Relaxed crystal structures

EuTiO3Br (C2/m), relaxed in r2SCAN:
{"group": "C2/m", "cell": {"a": 9.865, "b": 3.926, "c": 10.506, "beta": 106.13}, "sites": [["Eu", "4i", 0.2237, 0, 0.2183], ["Ti", "4i", 0.3794, 0, 0.5623], ["O", "4i", 0.1693, 0, 0.4421], ["O", "4i", 0.3478, 0, 0.7293], ["O", "4i", 0.4254, 0, 0.3841], ["Br", "4i", 0.1078, 0, 0.8991]]}

Eu(OH)3 (P63/m), relaxed in r2SCAN:
{"group": "P6_3/m", "cell": {"a": 6.36, "c": 3.642}, "sites": [["Eu", "2c", "1/3", "2/3", 0.25], ["O", "6h", 0.3935, 0.3102, 0.25], ["H", "6h", 0.2762, 0.1393, 0.25]]}

EuAsO4 (I41/amd), relaxed in r2SCAN:
{"group": "I4_1/amd", "origin": 2, "cell": {"a": 7.195, "c": 6.378}, "sites": [["Eu", "4a", 0, 0.75, 0.125], ["As", "4b", 0, 0.25, 0.375], ["O", "16h", 0, 0.4293, 0.2041]]}

EuPO4 (I41/amd), relaxed in r2SCAN:
{"group": "I4_1/amd", "origin": 2, "cell": {"a": 7.041, "c": 6.13}, "sites": [["Eu", "4a", 0, 0.75, 0.125], ["P", "4b", 0, 0.25, 0.375], ["O", "16h", 0, 0.4221, 0.2194]]}

Ba2EuSbO6 (R-3), relaxed in r2SCAN:
{"group": "R-3", "cell": {"a": 6.035, "c": 14.649}, "sites": [["Ba", "6c", 0, 0, 0.2505], ["Eu", "3a", 0, 0, 0], ["Sb", "3b", 0, 0, 0.5], ["O", "18f", 0.2094, 0.3564, 0.0884]]}

Eu2Si2O7 (C2/m), relaxed in r2SCAN:
{"group": "C2/m", "cell": {"a": 7.028, "b": 9.277, "c": 4.7, "beta": 102.03}, "sites": [["Eu", "4g", 0, 0.307, 0], ["Si", "4i", 0.2131, 0, 0.4113], ["O", "2c", 0, 0, 0.5], ["O", "4i", 0.3754, 0, 0.7136], ["O", "8j", 0.2326, 0.1451, 0.2236]]}

KEuO2 (R-3m), relaxed in HSE06:
{"group": "R-3m", "cell": {"a": 3.547, "c": 18.567}, "sites": [["K", "3a", 0, 0, 0], ["Eu", "3b", 0, 0, 0.5], ["O", "6c", 0, 0, 0.2288]]}

EuAsO4 (I41/a), relaxed in r2SCAN:
{"group": "I4_1/a", "origin": 2, "cell": {"a": 5.074, "c": 11.38}, "sites": [["Eu", "4b", 0, 0.25, 0.625], ["As", "4a", 0, 0.25, 0.125], ["O", "16f", 0.1405, 0.0035, 0.2041]]}

EuAlTeO6 (P312), relaxed in r2SCAN:
{"group": "P312", "cell": {"a": 5.038, "c": 5.022}, "sites": [["Eu", "1a", 0, 0, 0], ["Al", "1d", "1/3", "2/3", 0.5], ["Te", "1f", "2/3", "1/3", 0.5], ["O", "6l", 0.3686, -0.002, 0.2887]]}
